Relaxed structures from a DFT study of these cases:
- MoO2Cl2 adsorbed on a full inhibitor layer of butanethiol (bound by BuSH → C4H9S* + H*; 5.1 per nm²) on bare C54-TiSi2(001)
- the reaction [C4H9S]* + MoO2Cl2 → Cl* + [C4H9S]MoO2Cl at a full inhibitor layer of butanethiol (bound by BuSH → C4H9S* + H*; 5.1 per nm²) on bare C54-TiSi2(001)
- MoO2Cl2 adsorbed on a full inhibitor layer of butanethiol (bound by BuSH → C4H9S* + H*; 5.1 per nm²), less one molecule per cell, on bare C54-TiSi2(001)
- the reaction MoO2Cl2 → MoO2Cl* + Cl* at a full inhibitor layer of butanethiol (bound by BuSH → C4H9S* + H*; 5.1 per nm²), less one molecule per cell, on bare C54-TiSi2(001)

They can include metastable forms and reference structures, such as a clean host or a free molecule. Learned potentials proposed many of the starting structures, and made any amorphous part.

A slab (C32Cl2H80MoO2S8Si64Ti32), relaxed in r2SCAN+rVV10 with the first 48 atoms held:
221
Lattice="12.5473 0 0 -1.763 12.492 0 0 0 30" pbc="T T F"
Si 4.962 0.254 6
Ti 2.242 0.781 6
Si 12.07 1.307 6
Si 9.447 1.816 6
Ti 6.727 2.342 6
Si 4.008 2.869 6
Si 1.384 3.377 6
Ti 11.212 3.904 6
Si 8.493 4.43 6
Si 5.869 4.939 6
Ti 3.15 5.465 6
Si 0.43 5.992 6
Si 10.354 6.5 6
Ti 7.634 7.027 6
Si 4.915 7.553 6
Si 2.292 8.062 6
Ti -0.428 8.588 6
Si 9.4 9.115 6
Si 6.776 9.623 6
Ti 4.057 10.15 6
Si 1.338 10.676 6
Si -1.286 11.184 6
Ti 8.542 11.711 6
Si 5.822 12.238 6
Ti 0 0 8.127
Si 9.828 0.527 8.127
Si 7.204 1.035 8.127
Ti 4.485 1.562 8.127
Si 1.765 2.088 8.127
Si 11.689 2.596 8.127
Ti 8.97 3.123 8.127
Si 6.25 3.65 8.127
Si 3.627 4.158 8.127
Ti 0.907 4.684 8.127
Si 10.735 5.211 8.127
Si 8.112 5.719 8.127
Ti 5.392 6.246 8.127
Si 2.673 6.773 8.127
Si 0.049 7.281 8.127
Ti 9.877 7.808 8.127
Si 7.158 8.334 8.127
Si 4.534 8.842 8.127
Ti 1.815 9.369 8.127
Si -0.905 9.896 8.127
Si 9.019 10.404 8.127
Ti 6.299 10.931 8.127
Si 3.58 11.457 8.127
Si 0.956 11.965 8.127
Si -0.002 3.64 10.24
Si 6.335 7.254 10.232
Ti 3.591 7.783 10.229
Si 0.877 8.309 10.238
Si 5.286 9.857 10.241
Si 7.303 12.016 10.238
Si 3.594 0.493 10.252
Si 0.945 1.042 10.256
Ti 10.785 1.559 10.291
Si 8.062 2.091 10.289
Si 5.469 2.548 10.291
Ti 2.701 3.149 10.296
Si 9.902 4.192 10.262
Ti 7.205 4.666 10.29
Si 4.481 5.18 10.296
Si 1.83 5.717 10.261
Ti -0.864 6.242 10.293
Si 8.915 6.827 10.317
Si 10.754 8.862 10.271
Ti 8.052 9.383 10.331
Si 2.78 10.413 10.317
Ti 0.014 10.94 10.333
Si 9.845 11.416 10.297
Ti 4.565 12.456 10.393
Si 6.638 10.805 12.115
Si 3.12 1.676 12.242
Si 11.413 0.193 12.336
Si 10.239 2.978 12.316
Si -0.411 4.77 12.302
Si 6.548 5.939 12.329
Si 3.857 6.467 12.345
Si 2.743 8.97 12.27
Si 0.352 9.407 12.328
Ti 0.443 2.324 12.447
Ti 1.216 6.932 12.45
Si 11.063 7.595 12.401
Ti 5.691 8.444 12.388
Ti 8.597 0.862 12.524
Si 7.717 3.366 12.487
Ti 4.93 3.753 12.46
Si 2.226 4.506 12.506
Ti 9.386 5.538 12.475
Ti 10.326 10.101 12.456
Ti 2.273 11.669 12.485
Si -0.382 12.353 12.518
Si 5.841 1.128 12.699
Si 8.405 8.295 12.693
H 5.892 5.031 13.511
H 8.663 6.945 13.514
H 4.641 7.231 13.522
H 5.519 2.391 13.627
H 10.535 6.587 13.566
H 5.006 0.198 13.729
H 7.113 0.9 13.651
H 7.14 8.507 13.668
S 4.058 9.991 13.721
Si 8.322 11.304 13.733
S 3.271 3.718 14.368
S 8.552 4.294 14.424
S 0.647 11.558 14.425
S 0.51 6.534 14.648
S -0.2 1.891 14.66
S 9.369 0.486 14.947
H 11.464 4.105 15.148
H 2.866 8.425 15.132
H 3.491 1.103 15.154
H 4.457 5.601 15.347
H 0.673 8.873 15.267
C 3.551 9.251 15.339
H 5.621 11.652 15.263
H 7.269 6.15 15.391
C 2.783 0.42 15.622
C 11.673 3.21 15.737
C 3.597 5 15.652
C 7.543 5.142 15.708
H 2.711 5.636 15.705
H 5.16 7.872 15.65
C 0.186 8 15.703
H -0.894 8.181 15.708
H 1.846 0.955 15.78
H 6.642 4.533 15.832
H 6.859 1.565 15.859
H 3.004 10.044 15.85
C 6.239 12.243 15.941
H 5.595 9.519 15.991
H 10.721 2.811 16.099
C 4.784 8.798 16.1
Cl 8.127 8.707 16.34
H 0.901 4.111 16.535
C 7.187 0.843 16.618
H 6.726 11.572 16.653
H 2.516 11.835 16.727
C 0.042 3.541 16.905
H 4.748 3.642 16.861
H 9.164 5.916 16.889
C 1.554 12.325 16.914
H 6.277 0.373 17.013
C 3.84 4.253 16.953
C 8.388 5.15 16.974
S 9.965 10.976 17.045
H 3.018 3.549 17.111
H 8.896 4.185 17.069
H 1.678 7.234 17.054
C 0.689 7.704 17.108
H 0.87 11.552 17.268
H 0.563 0.361 17.427
H 8.888 1.906 17.405
H 0.431 2.622 17.357
H 11.384 5.229 17.481
H 0.018 6.981 17.569
C 4.513 8.595 17.589
H 1.603 9.57 17.636
H 4.274 1.596 17.701
H 3.603 8.004 17.727
C 7.908 1.562 17.757
H -0.135 9.539 17.862
C 3.492 0.891 18
H 7.344 2.465 18.013
C 11.836 4.352 17.957
H 4.801 5.841 18.044
H 5.339 8.011 18.001
C 0.776 8.945 17.986
H 3.63 10.549 17.966
H 2.568 1.475 18.08
C -1.706 12.168 18.112
H 6.711 4.694 18.228
C 3.956 5.161 18.168
C 7.558 5.389 18.228
H 3.062 5.79 18.232
H 7.141 6.4 18.201
O 10.362 7.71 18.172
H 10.999 3.752 18.332
H 5.362 10.442 18.309
C 4.415 9.901 18.359
H 11.052 1.124 18.466
Mo 9.467 9.123 18.463
H -0.951 11.628 18.685
H 1.004 5.395 18.776
H 6.86 12.276 18.799
C 11.683 0.44 19.049
C 8.072 0.704 19.005
C 0.162 4.795 19.122
H 3.009 12.236 19.33
C 3.827 0.289 19.358
H 7.096 0.431 19.413
H 4.991 3.717 19.419
H 4.193 9.725 19.413
C 4.108 4.362 19.456
C 8.372 5.191 19.5
H 9.244 5.847 19.51
C 0.971 8.597 19.453
H 9.249 12.228 19.546
H 0.647 1.863 19.622
H 3.238 3.72 19.619
H 8.726 4.158 19.574
H 1.859 7.974 19.596
Cl 7.5 8.783 19.645
H 0.566 3.941 19.667
O 10.315 9.903 19.712
H 1.289 12.079 19.675
H 8.622 1.24 19.781
H -0.408 5.403 19.827
H 0.106 8.048 19.829
H 3.91 1.064 20.122
C -0.081 1.203 20.109
H 1.089 9.493 20.066
H 4.211 5.017 20.322
H 7.777 5.408 20.389
H 10.957 2.719 20.478
H 0.505 0.483 20.691
C 11.567 2.006 21.038
H 10.89 1.344 21.583
H 12.145 2.571 21.771

A slab (C28ClH71S7Si64Ti32), relaxed in r2SCAN+rVV10 with the first 48 atoms held:
203
Lattice="12.5473 0 0 -1.763 12.492 0 0 0 30" pbc="T T F"
Si 4.962 0.254 6
Ti 2.242 0.781 6
Si 12.07 1.307 6
Si 9.447 1.816 6
Ti 6.727 2.342 6
Si 4.008 2.869 6
Si 1.384 3.377 6
Ti 11.212 3.904 6
Si 8.493 4.43 6
Si 5.869 4.939 6
Ti 3.15 5.465 6
Si 0.43 5.992 6
Si 10.354 6.5 6
Ti 7.634 7.027 6
Si 4.915 7.553 6
Si 2.292 8.062 6
Ti -0.428 8.588 6
Si 9.4 9.115 6
Si 6.776 9.623 6
Ti 4.057 10.15 6
Si 1.338 10.676 6
Si -1.286 11.184 6
Ti 8.542 11.711 6
Si 5.822 12.238 6
Ti 0 0 8.127
Si 9.828 0.527 8.127
Si 7.204 1.035 8.127
Ti 4.485 1.562 8.127
Si 1.765 2.088 8.127
Si 11.689 2.596 8.127
Ti 8.97 3.123 8.127
Si 6.25 3.65 8.127
Si 3.627 4.158 8.127
Ti 0.907 4.684 8.127
Si 10.735 5.211 8.127
Si 8.112 5.719 8.127
Ti 5.392 6.246 8.127
Si 2.673 6.773 8.127
Si 0.049 7.281 8.127
Ti 9.877 7.808 8.127
Si 7.158 8.334 8.127
Si 4.534 8.842 8.127
Ti 1.815 9.369 8.127
Si -0.905 9.896 8.127
Si 9.019 10.404 8.127
Ti 6.299 10.931 8.127
Si 3.58 11.457 8.127
Si 0.956 11.965 8.127
Si 3.59 0.498 10.249
Si 0.005 3.635 10.242
Si 6.327 7.255 10.222
Ti 3.593 7.781 10.234
Si 0.88 8.303 10.242
Si 5.26 9.836 10.214
Si 7.339 12.02 10.226
Si 0.947 1.023 10.262
Ti 10.787 1.561 10.302
Si 8.049 2.122 10.277
Si 5.462 2.559 10.292
Ti 2.7 3.146 10.298
Si 9.9 4.21 10.26
Ti 7.202 4.675 10.285
Si 4.475 5.174 10.283
Si 1.831 5.712 10.273
Ti -0.861 6.245 10.29
Si 8.911 6.847 10.32
Si 10.759 8.888 10.286
Ti 8.014 9.394 10.341
Si 2.77 10.412 10.311
Ti 0.032 10.928 10.345
Si 9.857 11.37 10.331
Ti 4.571 12.449 10.393
Si 6.421 10.892 12.048
Si 3.145 1.684 12.248
Si 11.423 0.171 12.346
Si 10.249 3.015 12.311
Si -0.389 4.766 12.304
Si 6.56 5.954 12.312
Si 3.876 6.453 12.341
Si 2.766 8.971 12.278
Si 0.371 9.385 12.337
Ti 0.453 2.298 12.446
Si 11.088 7.597 12.356
Ti 5.687 8.445 12.386
Ti 8.587 0.911 12.472
Si 7.759 3.425 12.499
Ti 4.933 3.768 12.459
Si 2.225 4.496 12.517
Ti 9.424 5.575 12.477
Ti 1.242 6.935 12.474
Ti 2.314 11.691 12.474
Si -0.339 12.338 12.525
Si 8.338 8.241 12.639
Si 5.817 1.167 12.664
Ti 10.31 10.083 12.697
H 5.906 5.046 13.508
H 8.728 6.999 13.541
H 4.672 7.246 13.523
H 7.115 0.971 13.587
H 5.563 2.436 13.611
H 10.599 6.633 13.574
Si 8.132 11.342 13.595
H 5.041 0.223 13.721
H 7.13 8.514 13.7
S 4.093 10.009 13.73
S 3.295 3.691 14.389
S 0.805 11.52 14.41
S 8.587 4.435 14.492
S -0.088 1.778 14.673
S 0.701 6.413 14.713
S 9.366 0.543 14.892
H 7.116 6.304 15.042
Cl 10.5 9.859 15.011
H 11.827 4.078 15.159
H 4.315 5.742 15.179
H 2.987 8.436 15.194
H 2.643 1.255 15.328
H 5.488 11.932 15.284
C 3.579 9.338 15.37
H 0.703 8.724 15.48
C 3.673 4.983 15.635
C 7.718 5.601 15.625
C 2.913 0.27 15.716
C 11.771 3.128 15.692
H 6.815 1.818 15.754
H 10.717 2.878 15.835
H 9.482 6.814 15.808
H 2.931 10.105 15.799
C 7.941 -0.001 15.918
H 3.997 0.252 15.874
H 2.722 5.447 15.901
C 0.372 7.77 15.896
H 5.237 8.098 15.917
H -0.711 7.835 16.007
H 5.58 9.806 16.041
H 7.05 5 16.247
C 4.807 9.055 16.229
C 7.247 1.198 16.548
C 8.752 6.333 16.469
H 5.275 3.862 16.554
H 7.592 8.117 16.748
H 6.588 11.819 16.675
H 1.077 0.022 16.784
H 8.849 2.608 16.817
C 4.336 4.349 16.846
H 0.965 3.561 16.869
C -0.067 3.221 17.03
C 0.386 12.416 16.981
H 6.404 0.81 17.136
H 9.306 5.607 17.075
H 2.093 7.297 17.102
H 3.694 3.557 17.246
C 1.021 7.475 17.238
H 0.557 11.365 17.238
C 8.136 2.062 17.442
C 8.128 7.392 17.372
H -0.005 2.226 17.487
H 11.661 5.15 17.497
H 5.172 6.219 17.498
H 0.612 6.542 17.637
H 9.9 8.616 17.553
C 4.481 9.036 17.723
H 3.347 10.904 17.755
H 2.376 1.854 17.907
H 7.504 2.821 17.913
C 4.593 5.394 17.928
H 3.648 8.352 17.905
H 1.373 9.482 17.917
C 11.764 4.172 17.98
H 7.384 6.926 18.029
H 9.63 0.611 18.083
H 10.742 3.81 18.147
C 2.553 0.803 18.16
H 3.634 5.824 18.238
C 9.179 8.116 18.204
C 0.813 8.6 18.246
H -0.242 8.895 18.248
H 3.632 0.704 18.336
H 5.339 8.616 18.258
C 4.158 10.41 18.298
H 5.031 11.066 18.253
C 8.883 1.28 18.518
H 9.726 7.413 18.841
H 8.73 8.875 18.849
H 6.313 4.464 18.866
H 8.194 0.675 19.115
C 5.321 4.833 19.14
H 9.406 1.952 19.2
H 0.96 4.68 19.168
H 0.711 0.572 19.281
C -0.059 4.308 19.312
H 3.849 10.337 19.343
C 1.787 0.442 19.426
H 4.767 3.999 19.579
H 2.287 7.888 19.677
C 1.242 8.212 19.655
H 0.192 11.888 19.697
H 0.017 3.338 19.812
H 5.454 5.593 19.912
H -0.574 4.995 19.987
H 0.636 7.384 20.03
H 2.088 1.061 20.273
H 1.138 9.045 20.352

A molecule (C4ClH9MoO2S), relaxed in r2SCAN+rVV10:
18
C4ClH9MoO2S
C -1.33 0.916 1.236
C -1.408 1.119 -0.271
C -1.289 -0.173 -1.074
C -0.017 -0.97 -0.818
S 1.475 -0.006 -1.322
H -2.078 0.194 1.576
H -0.349 0.555 1.55
H -1.51 1.853 1.763
H -0.624 1.813 -0.59
H -2.358 1.592 -0.533
H -2.125 -0.837 -0.825
H -1.368 0.043 -2.143
H 0.005 -1.884 -1.411
H 0.077 -1.241 0.234
Mo 2.924 -0.534 0.372
O 2.064 -0.471 1.825
O 4.129 0.642 0.352
Cl 3.783 -2.612 0.077

A slab (C28Cl2H70MoO2S7Si64Ti32), relaxed in r2SCAN+rVV10 with the first 48 atoms held:
206
Lattice="12.5473 0 0 -1.763 12.492 0 0 0 27.5" pbc="T T F"
Si 4.962 0.254 6
Ti 2.242 0.781 6
Si 12.07 1.307 6
Si 9.447 1.816 6
Ti 6.727 2.342 6
Si 4.008 2.869 6
Si 1.384 3.377 6
Ti 11.212 3.904 6
Si 8.493 4.43 6
Si 5.869 4.939 6
Ti 3.15 5.465 6
Si 0.43 5.992 6
Si 10.354 6.5 6
Ti 7.634 7.027 6
Si 4.915 7.553 6
Si 2.292 8.062 6
Ti -0.428 8.588 6
Si 9.4 9.115 6
Si 6.776 9.623 6
Ti 4.057 10.15 6
Si 1.338 10.676 6
Si -1.286 11.184 6
Ti 8.542 11.711 6
Si 5.822 12.238 6
Ti 0 0 8.127
Si 9.828 0.527 8.127
Si 7.204 1.035 8.127
Ti 4.485 1.562 8.127
Si 1.765 2.088 8.127
Si 11.689 2.596 8.127
Ti 8.97 3.123 8.127
Si 6.25 3.65 8.127
Si 3.627 4.158 8.127
Ti 0.907 4.684 8.127
Si 10.735 5.211 8.127
Si 8.112 5.719 8.127
Ti 5.392 6.246 8.127
Si 2.673 6.773 8.127
Si 0.049 7.281 8.127
Ti 9.877 7.808 8.127
Si 7.158 8.334 8.127
Si 4.534 8.842 8.127
Ti 1.815 9.369 8.127
Si -0.905 9.896 8.127
Si 9.019 10.404 8.127
Ti 6.299 10.931 8.127
Si 3.58 11.457 8.127
Si 0.956 11.965 8.127
Si 3.569 0.496 10.23
Si 0.93 1.019 10.25
Ti 7.182 4.685 10.235
Ti 3.604 7.805 10.237
Si 0.886 8.288 10.25
Si 5.322 9.826 10.207
Ti 10.799 1.557 10.301
Si 5.441 2.555 10.283
Ti 2.677 3.162 10.304
Si -0.012 3.644 10.25
Si 9.881 4.185 10.278
Si 4.47 5.201 10.289
Si 1.828 5.733 10.283
Ti 11.659 6.239 10.316
Si 8.912 6.804 10.272
Si 6.314 7.255 10.26
Si 10.745 8.846 10.256
Si 2.78 10.402 10.315
Ti 0.025 10.935 10.322
Si 9.869 11.44 10.253
Si 7.271 12.056 10.283
Ti 4.531 12.462 10.342
Si 8.091 2.085 10.385
Ti 8.034 9.454 10.412
Si 5.879 11.066 12.124
Si 3.108 1.678 12.228
Si 11.517 0.155 12.307
Si 6.757 5.956 12.318
Si 3.859 6.495 12.339
Si 2.773 8.957 12.315
Si 0.377 9.422 12.308
Ti 0.525 2.31 12.436
Si 10.501 3.017 12.396
Si 7.622 3.472 12.382
Ti 4.929 3.823 12.421
Si -0.333 4.795 12.354
Si 11.003 7.557 12.412
Ti 5.761 8.499 12.42
Ti 10.356 10.052 12.446
Si 5.643 1.194 12.545
Ti 9.43 5.526 12.516
Ti 1.22 6.965 12.501
Si 8.379 8.007 12.457
Ti 2.262 11.671 12.456
Si -0.336 12.33 12.518
Si 2.249 4.537 12.557
Ti 8.571 0.94 12.753
Si 8.076 11.012 12.786
H 6.917 0.996 13.418
H 5.522 2.46 13.492
H 5.968 5.184 13.468
H 4.775 7.219 13.464
H 10.603 6.507 13.587
H 4.991 0.216 13.651
O 9.899 2.244 13.737
H 7.283 8.419 13.66
S 4.069 9.93 13.815
S 3.395 3.816 14.417
S 0.72 11.526 14.448
S 0.337 2.009 14.717
S 9.03 10.158 14.655
S 8.662 5.327 14.805
S 0.593 6.708 14.757
Mo 8.297 2.97 14.915
H 4.583 5.814 15.117
H 10.674 11.862 15.065
Cl 8.335 0.405 15.16
H 3.084 1.256 15.196
O 6.699 2.891 15.425
H 0.993 4.196 15.448
H 3.503 8.167 15.367
H 0.725 9.052 15.361
H 9.038 12.465 15.372
C 3.623 9.247 15.476
C 9.72 11.63 15.528
C 3.801 5.198 15.565
C 2.965 0.297 15.703
H 11.825 3.884 15.732
H 2.892 5.795 15.679
H 9.84 7.127 15.741
H -0.856 8.37 15.7
H 2.661 9.693 15.726
H 3.286 12.291 15.685
C 0.281 3.457 15.809
C 0.222 8.179 15.774
C 9.552 6.162 16.168
H 5.625 9.079 16.243
H 4.964 10.7 16.326
H 2.113 0.372 16.38
H 10.456 5.589 16.386
C 2.478 12.375 16.417
C 4.71 9.643 16.461
H 5.171 4.017 16.718
Cl 9.592 2.906 16.926
C 4.273 4.617 16.888
H 2.34 11.387 16.867
C 9.918 11.347 17.005
H 4.68 1.874 17.088
H 7.795 6.921 17.141
H 10.581 10.483 17.124
C 0.597 3.051 17.236
H 1.706 7.687 17.243
C 0.633 7.915 17.214
H 1.582 2.57 17.259
H 3.507 3.946 17.292
C 8.69 6.342 17.4
H 8.106 10.266 17.421
H 10.464 12.211 17.41
C 4.657 0.867 17.51
H 5.269 6.435 17.463
H -0.133 2.307 17.575
H 0.123 7.016 17.573
H 7.983 12 17.661
H 5.69 0.642 17.795
H 1.298 5 17.807
H 8.354 5.362 17.752
H 0.803 9.992 17.784
C 8.643 11.139 17.81
C 4.576 5.71 17.906
C 4.277 9.414 17.906
H 3.995 8.367 18.047
H 3.652 6.256 18.132
H 3.378 10.005 18.111
C 0.597 4.245 18.182
H -0.396 4.709 18.165
H 9.759 8.05 18.151
C 0.337 9.072 18.16
H -0.74 9.263 18.168
H 2.725 1.054 18.512
C 9.463 7.055 18.507
C 3.766 0.816 18.745
H 10.391 6.506 18.704
H 6.273 9.192 18.714
H 5.658 10.841 18.774
C 5.376 9.791 18.889
H 6.104 4.617 18.984
C 5.171 5.148 19.19
H 2.019 12.311 19.195
C 8.941 10.953 19.291
H 4.102 1.526 19.503
H 9.607 10.102 19.457
H 1.961 3.405 19.641
C 0.967 3.857 19.606
H 7.734 7.736 19.628
H 1.884 8.605 19.611
C 0.806 8.784 19.579
H 4.482 4.441 19.659
H 9.432 11.84 19.701
C 8.66 7.179 19.794
H 5.385 5.937 19.912
H 5.062 9.635 19.922
H 8.032 10.779 19.87
H 0.259 3.127 20.007
H 0.313 7.891 19.974
H 8.389 6.192 20.177
H 0.97 4.721 20.273
H 0.582 9.613 20.253
H 9.224 7.699 20.571

A slab (C28Cl2H70MoO2S7Si64Ti32), relaxed in r2SCAN+rVV10 with the first 48 atoms held:
206
Lattice="12.5473 0 0 -1.763 12.492 0 0 0 27.5" pbc="T T F"
Si 4.962 0.254 6
Ti 2.242 0.781 6
Si 12.07 1.307 6
Si 9.447 1.816 6
Ti 6.727 2.342 6
Si 4.008 2.869 6
Si 1.384 3.377 6
Ti 11.212 3.904 6
Si 8.493 4.43 6
Si 5.869 4.939 6
Ti 3.15 5.465 6
Si 0.43 5.992 6
Si 10.354 6.5 6
Ti 7.634 7.027 6
Si 4.915 7.553 6
Si 2.292 8.062 6
Ti -0.428 8.588 6
Si 9.4 9.115 6
Si 6.776 9.623 6
Ti 4.057 10.15 6
Si 1.338 10.676 6
Si -1.286 11.184 6
Ti 8.542 11.711 6
Si 5.822 12.238 6
Ti 0 0 8.127
Si 9.828 0.527 8.127
Si 7.204 1.035 8.127
Ti 4.485 1.562 8.127
Si 1.765 2.088 8.127
Si 11.689 2.596 8.127
Ti 8.97 3.123 8.127
Si 6.25 3.65 8.127
Si 3.627 4.158 8.127
Ti 0.907 4.684 8.127
Si 10.735 5.211 8.127
Si 8.112 5.719 8.127
Ti 5.392 6.246 8.127
Si 2.673 6.773 8.127
Si 0.049 7.281 8.127
Ti 9.877 7.808 8.127
Si 7.158 8.334 8.127
Si 4.534 8.842 8.127
Ti 1.815 9.369 8.127
Si -0.905 9.896 8.127
Si 9.019 10.404 8.127
Ti 6.299 10.931 8.127
Si 3.58 11.457 8.127
Si 0.956 11.965 8.127
Si -0.003 3.645 10.247
Si 6.301 7.26 10.24
Ti 3.586 7.802 10.235
Si 0.868 8.312 10.25
Ti 8.093 9.336 10.243
Si 3.581 0.508 10.255
Si 0.931 1.038 10.253
Ti 10.774 1.562 10.325
Si 8.046 2.095 10.272
Si 5.451 2.575 10.295
Ti 2.69 3.165 10.299
Si 9.928 4.14 10.279
Ti 7.223 4.654 10.269
Si 4.493 5.187 10.31
Si 1.823 5.737 10.274
Ti 11.663 6.255 10.303
Si 8.93 6.768 10.268
Si 10.759 8.864 10.268
Si 5.332 9.921 10.28
Si 2.771 10.42 10.321
Ti 0.006 10.935 10.343
Si 9.847 11.41 10.257
Si 7.207 11.992 10.283
Ti 6.279 0.009 10.372
Si 7.16 10.595 12.176
Si 11.509 0.174 12.3
Si 3.154 1.708 12.251
Si -0.412 4.789 12.294
Si 6.77 5.976 12.308
Si 3.877 6.506 12.348
Si 2.741 9.004 12.299
Si 0.273 9.387 12.333
Ti 8.551 0.859 12.446
Ti 0.481 2.32 12.417
Si 7.747 3.337 12.412
Si 10.95 7.568 12.424
Si 8.36 8.055 12.441
Ti 5.714 8.504 12.368
Si 10.323 2.921 12.5
Ti 4.95 3.779 12.472
Si 2.233 4.542 12.504
Ti 9.443 5.457 12.464
Ti 1.221 6.968 12.49
Ti 10.154 10.082 12.457
Ti 2.312 11.721 12.474
Si -0.321 12.371 12.519
Si 5.884 1.162 12.734
H 5.973 5.189 13.458
H 4.714 7.258 13.51
H 10.534 6.558 13.629
H 7.242 8.541 13.598
S 4.144 10.122 13.615
H 5.005 0.239 13.739
H 7.143 0.798 13.695
H 5.537 2.407 13.66
Si 8.266 11.732 13.864
S 3.274 3.766 14.394
S 0.687 11.611 14.44
S 11.621 2.205 14.46
S 8.522 4.491 14.511
S 0.742 6.67 14.765
S 9.344 10.121 14.882
H 7.318 6.574 14.985
H 11.492 4.513 15.117
H 3.424 6.076 15.076
H 3.455 1.158 15.284
H 1.692 1.166 15.441
H 3.488 8.597 15.378
H 0.926 9.016 15.351
C 3.746 9.659 15.353
C 3.769 5.137 15.515
H 4.859 5.112 15.517
C 2.594 0.562 15.585
C 11.935 3.622 15.572
H 0.469 3.775 15.613
C 7.775 5.79 15.594
H 2.866 10.246 15.625
H 10.699 11.949 15.725
C 0.448 8.146 15.802
H -0.634 8.329 15.795
H 9.645 6.809 15.889
H 5.765 9.317 16.017
H 5.291 11.008 16.003
H 6.997 5.303 16.185
C 4.935 9.998 16.239
C 10.246 11.067 16.181
Cl 8.304 1.163 16.38
C 8.854 6.354 16.5
H 11.047 10.396 16.5
O 5.538 2.85 16.601
H 10.261 3.309 16.876
C 11.352 3.354 16.949
C 3.223 4.938 16.915
H 2.167 5.228 16.934
H 7.856 8.211 16.919
H 8.566 12.144 16.939
C 2.715 0.092 17.023
H 9.309 5.533 17.06
H 3.275 3.881 17.183
H 2.015 7.641 17.177
C 0.952 7.906 17.218
H 1.895 12.039 17.152
H 11.679 2.37 17.308
C 9.304 11.427 17.311
H 0.151 11.876 17.251
C 8.304 7.384 17.481
Mo 6.874 2.457 17.573
H 11.495 5.407 17.56
H 0.439 7.04 17.648
H 8.744 10.54 17.624
H 4.022 6.801 17.654
C 4.573 9.93 17.72
H 1.333 9.959 17.704
H 1.778 1.855 17.832
H 10.194 8.385 17.823
H 3.532 1.892 17.86
H 5.062 5.416 17.913
C 4.015 5.742 17.939
H 3.783 10.661 17.929
C 2.668 1.242 18.024
H 0.313 4.424 18.049
C 11.768 4.422 17.955
H 4.148 8.946 17.951
H 7.504 6.925 18.072
C 0.779 9.116 18.126
H -0.275 9.419 18.14
H 12.412 0.372 18.18
O 7.652 3.845 18.162
C 9.396 7.91 18.403
H 6.216 11.173 18.383
H 6.54 9.438 18.48
C 10.027 12.024 18.511
C 5.772 10.202 18.617
H 10.714 11.278 18.929
H 9.845 7.095 18.976
H 9.015 8.647 19.113
H 10.149 0.774 19.187
H 10.035 4.237 19.245
Cl 6.225 1.121 19.304
C 11.125 4.21 19.318
C 3.457 5.58 19.346
H 2.414 5.904 19.394
C 2.658 0.742 19.463
C 1.249 8.855 19.549
C 10.817 0.004 19.583
H 2.305 8.575 19.567
H 3.52 0.101 19.655
H 1.756 0.162 19.672
H 11.404 3.236 19.731
H 3.494 4.531 19.653
H 5.487 10.211 19.67
H 8.431 11.671 19.936
H 11.437 4.974 20.033
H 0.684 8.037 20.005
H 4.024 6.161 20.076
H 2.698 1.57 20.173
H 1.127 9.739 20.179
H 11.34 0.423 20.444
